Relaxed structures from a DFT study of these cases:
- diethylzinc adsorbed on a full inhibitor layer of aniline (bound by aniline → C6H6N* + ½ H2; 2.6 per nm²) on bare Mo(110)
- the reaction [C6H5N]H* + ZnEt2 → [C6H5N]ZnEt* + C2H6 (ZnEt2 = diethylzinc) at a full inhibitor layer of aniline (bound by aniline → C6H6N* + ½ H2; 2.6 per nm²) on bare Mo(110)
- the reaction ZnEt2 → C4H9Zn* + H* (by C-H scission; ZnEt2 = diethylzinc) at a full inhibitor layer of aniline (bound by aniline → C6H6N* + ½ H2; 2.6 per nm²) on bare Mo(110)
- diethylzinc adsorbed on a full inhibitor layer of aniline (bound by aniline → C6H6N* + ½ H2; 2.6 per nm²), less one molecule per cell, on bare Mo(110)
- the reaction ZnEt2 → ZnEt* + Et* (ZnEt2 = diethylzinc) at a full inhibitor layer of aniline (bound by aniline → C6H6N* + ½ H2; 2.6 per nm²), less one molecule per cell, on bare Mo(110)

They can include metastable forms and reference structures, such as a clean host or a free molecule. Learned potentials proposed many of the starting structures, and made any amorphous part.

A slab (C26H28Mo88N4Zn), relaxed in r2SCAN+rVV10 with the first 44 atoms held:
147
Lattice="12.9631 0 0 -6.1003 11.8623 0 0 0 25" pbc="T T F"
Mo 6.482 0 6
Mo 9.15 0.539 6
Mo 11.819 1.078 6
Mo 1.525 1.618 6
Mo 4.194 2.157 6
Mo 6.863 2.696 6
Mo 9.532 3.235 6
Mo -0.762 3.774 6
Mo 1.906 4.314 6
Mo 4.575 4.853 6
Mo 7.244 5.392 6
Mo -3.05 5.931 6
Mo -0.381 6.47 6
Mo 2.288 7.01 6
Mo 4.957 7.549 6
Mo 7.625 8.088 6
Mo -2.669 8.627 6
Mo 0 9.166 6
Mo 2.669 9.706 6
Mo 5.338 10.245 6
Mo -4.957 10.784 6
Mo -2.288 11.323 6
Mo 0 0 8.223
Mo 2.669 0.539 8.223
Mo 5.338 1.078 8.223
Mo 8.007 1.618 8.223
Mo 10.676 2.157 8.223
Mo 0.381 2.696 8.223
Mo 3.05 3.235 8.223
Mo 5.719 3.774 8.223
Mo 8.388 4.314 8.223
Mo -1.906 4.853 8.223
Mo 0.763 5.392 8.223
Mo 3.431 5.931 8.223
Mo 6.1 6.47 8.223
Mo 8.769 7.01 8.223
Mo -1.525 7.549 8.223
Mo 1.144 8.088 8.223
Mo 3.813 8.627 8.223
Mo 6.482 9.166 8.223
Mo -3.813 9.706 8.223
Mo -1.144 10.245 8.223
Mo 1.525 10.784 8.223
Mo 4.194 11.323 8.223
Mo 11.821 1.063 10.439
Mo 1.515 1.598 10.379
Mo 6.864 2.68 10.437
Mo 9.536 3.231 10.437
Mo 4.587 4.855 10.428
Mo 2.288 6.994 10.435
Mo 4.947 7.531 10.379
Mo -2.666 8.613 10.442
Mo 0.007 9.167 10.443
Mo -4.943 10.787 10.43
Mo 6.474 0.041 10.466
Mo 9.172 0.536 10.517
Mo 4.186 2.155 10.476
Mo -0.792 3.798 10.457
Mo 1.914 4.308 10.471
Mo 7.233 5.411 10.454
Mo -3.057 5.975 10.463
Mo -0.36 6.469 10.514
Mo 7.619 8.088 10.476
Mo 2.64 9.732 10.459
Mo 5.349 10.243 10.472
Mo -2.3 11.34 10.457
Mo 0.496 2.656 12.546
Mo 8.461 4.295 12.527
Mo 3.927 8.587 12.538
Mo -1.069 10.225 12.536
Mo 2.713 0.547 12.609
Mo 3.032 3.25 12.572
Mo 5.642 3.772 12.628
Mo -1.861 4.834 12.604
Mo 3.438 5.917 12.633
Mo 6.139 6.482 12.604
Mo 6.461 9.187 12.574
Mo -3.892 9.698 12.635
Mo 1.581 10.767 12.636
Mo -6.094 11.853 12.642
Mo 7.983 1.691 12.741
Mo 10.754 2.135 12.712
Mo -1.553 7.625 12.744
Mo 1.222 8.06 12.703
Mo 5.338 1.029 12.789
Mo 0.704 5.439 12.751
Mo 8.758 6.965 12.799
Mo 4.139 11.373 12.752
N 7.35 5.92 14.344
N -2.169 11.823 14.344
N -0.707 4.61 14.391
N 2.695 10.515 14.431
C 7.076 4.501 14.485
C 2.776 9.09 14.546
C -2.45 10.402 14.487
C -0.642 3.184 14.564
C 0.776 1.15 14.732
C 0.678 2.604 14.715
C 8.166 3.56 14.687
C 4.21 7.064 14.719
C 4.103 8.517 14.703
C -1.364 9.452 14.694
C 11.275 0.939 14.789
C 6.559 1.661 14.804
C 5.469 2.633 14.804
C 5.743 4.044 14.798
C 1.748 6.83 14.776
C -2.975 7.566 14.846
C 1.609 8.274 14.839
C -4.059 8.54 14.813
C -3.785 9.954 14.801
C 12.59 0.313 14.866
C 7.921 2.151 14.917
C 11.144 2.384 14.85
C 3.067 6.219 14.857
C -1.616 8.048 14.939
H 1.727 0.759 15.08
H 9.09 3.989 15.059
H 5.162 6.682 15.071
H -0.435 9.878 15.06
H 10.469 0.366 15.245
H 4.518 2.346 15.242
H 1.45 3.198 15.199
H 5.033 4.72 15.244
H -0.92 5.124 15.246
H 0.949 6.258 15.24
H 7.948 8.265 15.249
H 4.86 9.116 15.206
H 3.958 0.424 15.256
H 6.354 0.71 15.292
H 7.349 6.388 15.254
H -3.171 6.608 15.318
H -4.489 10.632 15.256
H 10.346 2.825 15.431
H 3.157 5.284 15.401
H 0.807 8.709 15.422
H 6.572 11.241 15.411
H 8.61 1.635 15.585
H -0.914 7.496 15.554
Zn 2.148 11.203 16.062
H 6.44 1.505 17.573
H -0.517 11.832 17.628
C 1.648 11.645 17.868
C 6.424 0.525 18.053
H 8.571 0.362 18.3
H 1.63 10.695 18.415
H 6.203 0.683 19.113

A slab (C22H28Mo88N3Zn), relaxed in r2SCAN+rVV10 with the first 44 atoms held:
142
Lattice="12.9631 0 0 -6.1003 11.8623 0 0 0 25" pbc="T T F"
Mo 6.482 0 6
Mo 9.15 0.539 6
Mo 11.819 1.078 6
Mo 1.525 1.618 6
Mo 4.194 2.157 6
Mo 6.863 2.696 6
Mo 9.532 3.235 6
Mo -0.762 3.774 6
Mo 1.906 4.314 6
Mo 4.575 4.853 6
Mo 7.244 5.392 6
Mo -3.05 5.931 6
Mo -0.381 6.47 6
Mo 2.288 7.01 6
Mo 4.957 7.549 6
Mo 7.625 8.088 6
Mo -2.669 8.627 6
Mo 0 9.166 6
Mo 2.669 9.706 6
Mo 5.338 10.245 6
Mo -4.957 10.784 6
Mo -2.288 11.323 6
Mo 0 0 8.223
Mo 2.669 0.539 8.223
Mo 5.338 1.078 8.223
Mo 8.007 1.618 8.223
Mo 10.676 2.157 8.223
Mo 0.381 2.696 8.223
Mo 3.05 3.235 8.223
Mo 5.719 3.774 8.223
Mo 8.388 4.314 8.223
Mo -1.906 4.853 8.223
Mo 0.763 5.392 8.223
Mo 3.431 5.931 8.223
Mo 6.1 6.47 8.223
Mo 8.769 7.01 8.223
Mo -1.525 7.549 8.223
Mo 1.144 8.088 8.223
Mo 3.813 8.627 8.223
Mo 6.482 9.166 8.223
Mo -3.813 9.706 8.223
Mo -1.144 10.245 8.223
Mo 1.525 10.784 8.223
Mo 4.194 11.323 8.223
Mo 11.816 1.055 10.44
Mo 1.534 1.569 10.402
Mo 6.875 2.703 10.438
Mo 9.538 3.227 10.45
Mo -0.786 3.793 10.445
Mo 4.578 4.865 10.432
Mo 9.887 5.948 10.437
Mo 2.286 7.003 10.446
Mo 4.951 7.538 10.389
Mo 0 9.187 10.445
Mo -4.95 10.766 10.439
Mo 6.476 0.037 10.462
Mo 9.165 0.542 10.52
Mo 4.193 2.166 10.456
Mo 1.917 4.31 10.472
Mo 7.224 5.397 10.457
Mo -0.354 6.461 10.473
Mo 7.629 8.097 10.488
Mo -2.661 8.615 10.472
Mo 2.64 9.73 10.467
Mo 5.336 10.246 10.468
Mo -2.282 11.309 10.485
Mo 2.684 0.557 12.538
Mo 0.485 2.662 12.497
Mo 3.015 3.279 12.578
Mo 5.622 3.768 12.621
Mo 8.431 4.335 12.61
Mo -1.855 4.85 12.62
Mo 3.434 5.946 12.646
Mo 6.148 6.487 12.623
Mo 8.787 6.971 12.636
Mo -1.513 7.544 12.576
Mo 3.922 8.597 12.553
Mo 6.51 9.181 12.594
Mo -1.107 10.246 12.582
Mo 1.523 10.76 12.619
Mo 5.345 1.068 12.684
Mo 7.995 1.703 12.73
Mo 10.759 2.132 12.719
Mo 1.175 8.079 12.719
Mo 6.838 11.826 12.667
Mo 0.715 5.458 12.751
Mo -3.842 9.662 12.783
Mo 4.132 11.366 12.753
N 7.435 5.742 14.278
N -0.643 4.606 14.372
N 2.71 10.582 14.39
C -0.55 3.185 14.54
C 7.091 4.355 14.515
C 0.912 1.17 14.617
C 0.792 2.63 14.639
C 2.743 9.162 14.59
C 8.157 3.384 14.725
Zn -2.616 8.433 14.745
C 4.059 8.569 14.729
H -4.489 10.57 14.678
C 11.419 0.923 14.819
C 6.489 1.557 14.794
C 5.429 2.553 14.796
C 5.734 3.959 14.799
C 1.679 6.936 14.844
C 4.154 7.117 14.753
C 12.743 0.325 14.871
H 1.891 0.794 14.931
C 7.863 1.987 14.933
C 11.252 2.365 14.852
C 2.992 6.298 14.878
C 1.563 8.376 14.883
H 1.56 3.223 15.137
H 9.085 3.774 15.121
H 7.866 6.184 15.092
H 5.102 6.718 15.103
H 6.248 0.577 15.199
H 4.466 2.262 15.203
H -0.892 5.117 15.218
H 4.84 9.162 15.198
H 2.465 11.112 15.226
H 10.63 0.337 15.283
H 5.05 4.659 15.255
H 0.878 6.375 15.311
H 0.687 8.845 15.317
C -3.848 9.953 15.336
H 3.071 5.351 15.404
H 6.774 11.274 15.44
H 8.543 1.405 15.547
H 10.464 2.788 15.462
H -2.32 11.471 15.602
H 9.984 5.583 15.894
H -4.57 9.382 15.932
H -0.846 6.986 16.034
C -2.996 10.866 16.218
C -1.833 7.396 16.258
C -2.787 6.291 16.708
H -3.603 11.551 16.825
H -2.372 10.295 16.91
H 9.205 6.697 17.013
H -1.675 8.116 17.07
H -2.408 5.714 17.562

A slab (C22H28Mo88N3Zn), relaxed in r2SCAN+rVV10 with the first 44 atoms held:
142
Lattice="12.9631 0 0 -6.1003 11.8623 0 0 0 25" pbc="T T F"
Mo 6.482 0 6
Mo 9.15 0.539 6
Mo 11.819 1.078 6
Mo 1.525 1.618 6
Mo 4.194 2.157 6
Mo 6.863 2.696 6
Mo 9.532 3.235 6
Mo -0.762 3.774 6
Mo 1.906 4.314 6
Mo 4.575 4.853 6
Mo 7.244 5.392 6
Mo -3.05 5.931 6
Mo -0.381 6.47 6
Mo 2.288 7.01 6
Mo 4.957 7.549 6
Mo 7.625 8.088 6
Mo -2.669 8.627 6
Mo 0 9.166 6
Mo 2.669 9.706 6
Mo 5.338 10.245 6
Mo -4.957 10.784 6
Mo -2.288 11.323 6
Mo 0 0 8.223
Mo 2.669 0.539 8.223
Mo 5.338 1.078 8.223
Mo 8.007 1.618 8.223
Mo 10.676 2.157 8.223
Mo 0.381 2.696 8.223
Mo 3.05 3.235 8.223
Mo 5.719 3.774 8.223
Mo 8.388 4.314 8.223
Mo -1.906 4.853 8.223
Mo 0.763 5.392 8.223
Mo 3.431 5.931 8.223
Mo 6.1 6.47 8.223
Mo 8.769 7.01 8.223
Mo -1.525 7.549 8.223
Mo 1.144 8.088 8.223
Mo 3.813 8.627 8.223
Mo 6.482 9.166 8.223
Mo -3.813 9.706 8.223
Mo -1.144 10.245 8.223
Mo 1.525 10.784 8.223
Mo 4.194 11.323 8.223
Mo 11.818 1.052 10.449
Mo 1.535 1.566 10.409
Mo 6.877 2.705 10.433
Mo 4.581 4.867 10.428
Mo 9.884 5.941 10.425
Mo 2.287 7 10.449
Mo 4.945 7.545 10.386
Mo 0.01 9.188 10.432
Mo -4.955 10.766 10.434
Mo 6.478 0.03 10.458
Mo 9.169 0.543 10.515
Mo 4.192 2.17 10.452
Mo 9.544 3.226 10.455
Mo -0.784 3.797 10.46
Mo 1.909 4.308 10.473
Mo 7.216 5.392 10.456
Mo -0.37 6.468 10.501
Mo 7.617 8.093 10.479
Mo -2.66 8.623 10.469
Mo 2.644 9.729 10.472
Mo 5.325 10.248 10.466
Mo -2.279 11.316 10.466
Mo 2.675 0.572 12.541
Mo 0.484 2.663 12.507
Mo -1.568 7.534 12.544
Mo 3.012 3.283 12.577
Mo 5.62 3.767 12.614
Mo 8.438 4.311 12.606
Mo -1.859 4.854 12.647
Mo 3.417 5.954 12.616
Mo 6.157 6.492 12.643
Mo 8.782 6.934 12.646
Mo 3.926 8.571 12.593
Mo 6.525 9.147 12.597
Mo -1.136 10.29 12.613
Mo 1.536 10.774 12.615
Mo 5.341 1.081 12.668
Mo 8.002 1.692 12.727
Mo 10.772 2.114 12.72
Mo 1.141 8.109 12.696
Mo -3.731 9.639 12.72
Mo 6.861 11.807 12.69
Mo 0.731 5.484 12.809
Mo 4.147 11.344 12.757
N 7.408 5.723 14.293
N -0.649 4.591 14.4
N 2.691 10.605 14.399
C -0.543 3.167 14.548
C 7.075 4.332 14.505
C 0.948 1.173 14.619
C 0.81 2.632 14.645
C 2.644 9.183 14.589
C -2.325 9.779 14.637
H -1.197 9.974 14.564
C 8.149 3.373 14.725
C 3.926 7.059 14.735
C 11.464 0.894 14.845
C 6.489 1.538 14.791
C 5.424 2.526 14.789
C 5.719 3.933 14.795
C 2.702 6.302 14.848
C 3.917 8.517 14.761
Zn 7.921 8.629 14.816
C 12.793 0.32 14.89
H 1.933 0.801 14.914
C 7.861 1.974 14.932
C 11.269 2.33 14.862
C 1.432 7.028 14.871
C 1.419 8.472 14.877
H -2.307 8.75 15.028
H 9.071 3.775 15.127
H 7.76 6.167 15.144
H 4.832 6.607 15.13
H 6.252 0.552 15.183
H 4.461 2.23 15.192
H 1.567 3.23 15.153
H 2.45 11.141 15.232
H 10.679 0.29 15.294
H 5.031 4.629 15.254
H -0.897 5.077 15.26
H 0.584 9.004 15.316
H 4.712 9.05 15.275
H 2.745 5.364 15.394
H 0.606 6.551 15.385
H 6.843 11.241 15.403
H 8.544 1.393 15.542
H 10.467 2.745 15.461
H -2.494 11.758 15.515
C -2.725 10.722 15.781
H -3.791 10.666 16.017
C 7.721 8.138 16.724
H -2.178 10.498 16.706
H 9.256 6.569 16.772
H 6.85 7.479 16.831
C 8.966 7.473 17.321
H -3.134 8.143 17.289
H 7.474 9.042 17.292
H 8.825 7.179 18.367

A slab (C22H28Mo88N3Zn), relaxed in r2SCAN+rVV10 with the first 44 atoms held:
142
Lattice="12.9631 0 0 -6.1003 11.8623 0 0 0 25" pbc="T T F"
Mo 6.482 0 6
Mo 9.15 0.539 6
Mo 11.819 1.078 6
Mo 1.525 1.618 6
Mo 4.194 2.157 6
Mo 6.863 2.696 6
Mo 9.532 3.235 6
Mo -0.762 3.774 6
Mo 1.906 4.314 6
Mo 4.575 4.853 6
Mo 7.244 5.392 6
Mo -3.05 5.931 6
Mo -0.381 6.47 6
Mo 2.288 7.01 6
Mo 4.957 7.549 6
Mo 7.625 8.088 6
Mo -2.669 8.627 6
Mo 0 9.166 6
Mo 2.669 9.706 6
Mo 5.338 10.245 6
Mo -4.957 10.784 6
Mo -2.288 11.323 6
Mo 0 0 8.223
Mo 2.669 0.539 8.223
Mo 5.338 1.078 8.223
Mo 8.007 1.618 8.223
Mo 10.676 2.157 8.223
Mo 0.381 2.696 8.223
Mo 3.05 3.235 8.223
Mo 5.719 3.774 8.223
Mo 8.388 4.314 8.223
Mo -1.906 4.853 8.223
Mo 0.763 5.392 8.223
Mo 3.431 5.931 8.223
Mo 6.1 6.47 8.223
Mo 8.769 7.01 8.223
Mo -1.525 7.549 8.223
Mo 1.144 8.088 8.223
Mo 3.813 8.627 8.223
Mo 6.482 9.166 8.223
Mo -3.813 9.706 8.223
Mo -1.144 10.245 8.223
Mo 1.525 10.784 8.223
Mo 4.194 11.323 8.223
Mo 11.816 1.055 10.44
Mo 1.535 1.569 10.402
Mo 6.875 2.703 10.439
Mo 9.538 3.226 10.45
Mo -0.787 3.794 10.445
Mo 4.578 4.865 10.432
Mo 9.887 5.948 10.438
Mo 2.286 7.003 10.446
Mo 4.951 7.538 10.389
Mo 0 9.187 10.446
Mo -4.95 10.766 10.439
Mo 6.476 0.036 10.462
Mo 9.165 0.542 10.52
Mo 4.194 2.166 10.456
Mo 1.917 4.31 10.472
Mo 7.224 5.397 10.457
Mo -0.354 6.461 10.473
Mo 7.628 8.097 10.487
Mo -2.661 8.615 10.471
Mo 2.64 9.73 10.467
Mo 5.336 10.246 10.468
Mo -2.282 11.309 10.485
Mo 2.684 0.557 12.54
Mo 0.484 2.663 12.496
Mo 3.014 3.279 12.577
Mo 5.622 3.768 12.62
Mo 8.431 4.335 12.611
Mo -1.854 4.85 12.622
Mo 3.434 5.946 12.646
Mo 6.148 6.488 12.624
Mo 8.788 6.971 12.635
Mo -1.515 7.542 12.577
Mo 3.922 8.597 12.553
Mo 6.51 9.18 12.595
Mo -1.106 10.246 12.583
Mo 1.523 10.76 12.62
Mo 5.345 1.068 12.685
Mo 7.995 1.702 12.731
Mo 10.757 2.132 12.72
Mo 1.174 8.078 12.72
Mo 6.838 11.825 12.667
Mo 0.716 5.459 12.752
Mo -3.841 9.663 12.78
Mo 4.132 11.367 12.754
N 7.435 5.739 14.278
N -0.641 4.607 14.373
N 2.711 10.583 14.39
C -0.549 3.185 14.539
C 7.091 4.353 14.515
C 0.912 1.169 14.613
C 0.793 2.63 14.637
C 2.743 9.162 14.588
C 8.157 3.383 14.728
Zn -2.609 8.443 14.743
C 4.059 8.568 14.726
H -4.508 10.554 14.684
C 11.419 0.924 14.815
C 6.487 1.556 14.795
C 5.429 2.552 14.795
C 5.733 3.959 14.797
C 1.676 6.937 14.843
C 4.151 7.115 14.753
C 12.742 0.324 14.868
H 1.89 0.792 14.927
C 7.862 1.986 14.935
C 11.252 2.366 14.851
C 2.988 6.298 14.878
C 1.563 8.377 14.884
H 1.561 3.22 15.138
H 9.084 3.773 15.123
H 7.872 6.179 15.09
H 5.099 6.716 15.105
H 6.246 0.576 15.199
H 4.464 2.261 15.2
H -0.887 5.116 15.221
H 4.839 9.16 15.198
H 2.469 11.11 15.228
H 10.629 0.338 15.28
H 5.05 4.658 15.255
H 0.875 6.378 15.311
H 0.687 8.848 15.318
C -3.861 9.942 15.34
H 3.066 5.351 15.402
H 6.772 11.276 15.442
H 8.542 1.403 15.546
H 10.466 2.789 15.463
H -2.349 11.474 15.624
H 9.986 5.592 15.889
H -4.578 9.357 15.931
H -0.842 6.989 16.032
C -3.025 10.861 16.231
C -1.828 7.402 16.255
C -2.786 6.301 16.703
H -3.642 11.538 16.835
H -2.401 10.293 16.926
H 9.206 6.711 17.002
H -1.669 8.122 17.067
H -2.413 5.724 17.559

A slab (C22H28Mo88N3Zn), relaxed in r2SCAN+rVV10 with the first 44 atoms held:
142
Lattice="12.9631 0 0 -6.1003 11.8623 0 0 0 25" pbc="T T F"
Mo 6.482 0 6
Mo 9.15 0.539 6
Mo 11.819 1.078 6
Mo 1.525 1.618 6
Mo 4.194 2.157 6
Mo 6.863 2.696 6
Mo 9.532 3.235 6
Mo -0.762 3.774 6
Mo 1.906 4.314 6
Mo 4.575 4.853 6
Mo 7.244 5.392 6
Mo -3.05 5.931 6
Mo -0.381 6.47 6
Mo 2.288 7.01 6
Mo 4.957 7.549 6
Mo 7.625 8.088 6
Mo -2.669 8.627 6
Mo 0 9.166 6
Mo 2.669 9.706 6
Mo 5.338 10.245 6
Mo -4.957 10.784 6
Mo -2.288 11.323 6
Mo 0 0 8.223
Mo 2.669 0.539 8.223
Mo 5.338 1.078 8.223
Mo 8.007 1.618 8.223
Mo 10.676 2.157 8.223
Mo 0.381 2.696 8.223
Mo 3.05 3.235 8.223
Mo 5.719 3.774 8.223
Mo 8.388 4.314 8.223
Mo -1.906 4.853 8.223
Mo 0.763 5.392 8.223
Mo 3.431 5.931 8.223
Mo 6.1 6.47 8.223
Mo 8.769 7.01 8.223
Mo -1.525 7.549 8.223
Mo 1.144 8.088 8.223
Mo 3.813 8.627 8.223
Mo 6.482 9.166 8.223
Mo -3.813 9.706 8.223
Mo -1.144 10.245 8.223
Mo 1.525 10.784 8.223
Mo 4.194 11.323 8.223
Mo 6.485 0.043 10.449
Mo 11.823 1.054 10.443
Mo 1.54 1.563 10.409
Mo 6.879 2.703 10.436
Mo 9.544 3.223 10.45
Mo 4.581 4.861 10.436
Mo -3.061 5.95 10.448
Mo 2.281 7.002 10.443
Mo 4.941 7.536 10.381
Mo -4.945 10.767 10.437
Mo 9.172 0.544 10.511
Mo 4.196 2.163 10.462
Mo -0.786 3.798 10.453
Mo 1.915 4.308 10.47
Mo 7.217 5.389 10.454
Mo -0.364 6.467 10.509
Mo 7.613 8.08 10.47
Mo -2.664 8.619 10.461
Mo -0.011 9.174 10.458
Mo 2.639 9.732 10.464
Mo 5.323 10.254 10.455
Mo -2.275 11.314 10.474
Mo 0.487 2.666 12.486
Mo 2.681 0.552 12.556
Mo 3.006 3.285 12.591
Mo 5.624 3.755 12.627
Mo 8.433 4.31 12.605
Mo -1.858 4.838 12.624
Mo 3.415 5.94 12.63
Mo 8.742 6.925 12.626
Mo 3.925 8.573 12.568
Mo 6.505 9.148 12.572
Mo -1.065 10.29 12.586
Mo 1.554 10.776 12.615
Mo 5.345 1.066 12.676
Mo 8.017 1.691 12.729
Mo 10.776 2.114 12.724
Mo 6.136 6.489 12.652
Mo -1.6 7.617 12.692
Mo 1.184 8.105 12.715
Mo -3.835 9.627 12.677
Mo 4.164 11.345 12.739
Mo 6.859 11.803 12.705
Mo 0.711 5.489 12.766
N 7.426 5.711 14.294
N -0.623 4.575 14.379
C -2.046 9.197 14.351
N 2.733 10.595 14.386
C -0.495 3.151 14.53
C 7.098 4.319 14.511
C 1.006 1.155 14.619
C 0.866 2.618 14.621
H -1.788 6.964 14.615
C 2.717 9.174 14.579
H -3.076 9.634 14.606
C 8.177 3.364 14.73
C 4.04 7.077 14.736
C 4.004 8.533 14.735
H -1.355 10.01 14.714
C 11.519 0.875 14.836
C 6.515 1.53 14.796
C 5.447 2.514 14.801
C 5.741 3.922 14.804
Zn 7.719 8.646 14.824
C -0.113 0.31 14.902
H 1.996 0.774 14.917
C 7.888 1.964 14.933
C 11.317 2.314 14.851
C 2.843 6.299 14.862
C 1.552 6.993 14.85
C 1.507 8.442 14.875
H 1.625 3.222 15.123
H 9.101 3.761 15.134
H 7.825 6.144 15.131
H 4.967 6.642 15.1
H 6.281 0.542 15.182
H 4.486 2.213 15.205
C -1.849 7.946 15.196
H 4.802 9.093 15.216
H 2.503 11.129 15.223
H 10.734 0.269 15.284
H 5.061 4.618 15.274
H -0.821 5.057 15.256
H 0.682 8.974 15.332
H 2.897 5.358 15.402
H 0.738 6.484 15.354
H 6.901 11.232 15.417
H 8.572 1.38 15.538
H 10.526 2.724 15.471
H -2.712 7.763 15.84
H -0.948 7.985 15.809
C 7.598 8.439 16.795
H 6.783 6.412 17.037
H 5.571 7.679 17.093
H 8.603 8.222 17.177
H 7.365 9.443 17.173
C 6.598 7.437 17.376
H 6.631 7.414 18.471

A slab (C22H28Mo88N3Zn), relaxed in r2SCAN+rVV10 with the first 44 atoms held:
142
Lattice="12.9631 0 0 -6.1003 11.8623 0 0 0 25" pbc="T T F"
Mo 6.482 0 6
Mo 9.15 0.539 6
Mo 11.819 1.078 6
Mo 1.525 1.618 6
Mo 4.194 2.157 6
Mo 6.863 2.696 6
Mo 9.532 3.235 6
Mo -0.762 3.774 6
Mo 1.906 4.314 6
Mo 4.575 4.853 6
Mo 7.244 5.392 6
Mo -3.05 5.931 6
Mo -0.381 6.47 6
Mo 2.288 7.01 6
Mo 4.957 7.549 6
Mo 7.625 8.088 6
Mo -2.669 8.627 6
Mo 0 9.166 6
Mo 2.669 9.706 6
Mo 5.338 10.245 6
Mo -4.957 10.784 6
Mo -2.288 11.323 6
Mo 0 0 8.223
Mo 2.669 0.539 8.223
Mo 5.338 1.078 8.223
Mo 8.007 1.618 8.223
Mo 10.676 2.157 8.223
Mo 0.381 2.696 8.223
Mo 3.05 3.235 8.223
Mo 5.719 3.774 8.223
Mo 8.388 4.314 8.223
Mo -1.906 4.853 8.223
Mo 0.763 5.392 8.223
Mo 3.431 5.931 8.223
Mo 6.1 6.47 8.223
Mo 8.769 7.01 8.223
Mo -1.525 7.549 8.223
Mo 1.144 8.088 8.223
Mo 3.813 8.627 8.223
Mo 6.482 9.166 8.223
Mo -3.813 9.706 8.223
Mo -1.144 10.245 8.223
Mo 1.525 10.784 8.223
Mo 4.194 11.323 8.223
Mo 6.485 0.042 10.449
Mo 11.823 1.054 10.444
Mo 1.541 1.565 10.409
Mo 6.879 2.702 10.435
Mo 4.58 4.861 10.437
Mo 9.902 5.951 10.448
Mo 2.281 7.002 10.444
Mo 4.939 7.536 10.383
Mo -4.945 10.768 10.437
Mo 9.172 0.544 10.511
Mo 4.196 2.164 10.461
Mo 9.544 3.223 10.451
Mo -0.786 3.799 10.452
Mo 1.915 4.31 10.472
Mo 7.216 5.389 10.453
Mo -0.363 6.466 10.511
Mo 7.613 8.081 10.472
Mo -2.663 8.619 10.462
Mo -0.01 9.173 10.459
Mo 2.64 9.732 10.464
Mo 5.325 10.254 10.456
Mo -2.275 11.315 10.473
Mo 0.487 2.667 12.488
Mo 2.682 0.553 12.556
Mo 3.007 3.285 12.593
Mo 5.626 3.752 12.628
Mo 8.43 4.308 12.605
Mo -1.86 4.84 12.625
Mo 3.42 5.939 12.639
Mo 8.742 6.922 12.626
Mo 3.925 8.574 12.567
Mo 6.503 9.152 12.571
Mo -1.065 10.287 12.587
Mo 1.554 10.774 12.614
Mo 5.344 1.064 12.677
Mo 8.016 1.689 12.728
Mo 10.774 2.115 12.724
Mo 6.135 6.484 12.65
Mo -1.598 7.618 12.695
Mo 1.187 8.102 12.717
Mo -3.83 9.634 12.672
Mo 4.165 11.346 12.741
Mo 6.86 11.806 12.701
Mo 0.709 5.487 12.763
N 7.415 5.711 14.3
N -0.623 4.575 14.377
C -2.044 9.201 14.356
N 2.735 10.595 14.384
C -0.5 3.151 14.529
C 7.093 4.318 14.51
C 0.997 1.151 14.628
C 0.861 2.615 14.624
H -1.817 6.966 14.62
C 2.726 9.174 14.581
H -3.073 9.647 14.603
C 8.174 3.364 14.731
C 4.016 8.541 14.741
H -1.352 10.009 14.724
C 11.507 0.878 14.833
C 6.517 1.526 14.795
C 5.447 2.507 14.8
C 5.737 3.916 14.804
C 4.062 7.086 14.755
Zn 7.761 8.638 14.797
C -0.126 0.311 14.902
H 1.984 0.767 14.927
C 7.888 1.964 14.932
C 11.309 2.318 14.851
C 2.87 6.302 14.873
C 1.575 6.988 14.852
C 1.518 8.436 14.876
H 1.619 3.219 15.126
H 9.096 3.763 15.135
H 7.791 6.147 15.145
H 4.993 6.66 15.123
H 6.285 0.538 15.184
H 4.486 2.204 15.203
C -1.861 7.948 15.203
H 4.813 9.107 15.214
H 2.507 11.13 15.221
H 10.722 0.274 15.282
H 5.055 4.611 15.272
H -0.819 5.058 15.255
H 0.69 8.962 15.334
H 2.926 5.36 15.411
H 0.761 6.472 15.351
H 6.882 11.225 15.403
H 8.574 1.381 15.536
H 10.523 2.731 15.474
H -0.957 7.977 15.813
H -2.724 7.776 15.851
C 7.67 8.34 16.753
H 8.081 7.356 17.015
H 6.613 8.3 17.043
H -3.511 9.501 17.28
H -5.003 10.418 17.366
C -4.57 9.431 17.549
H -4.613 9.258 18.63
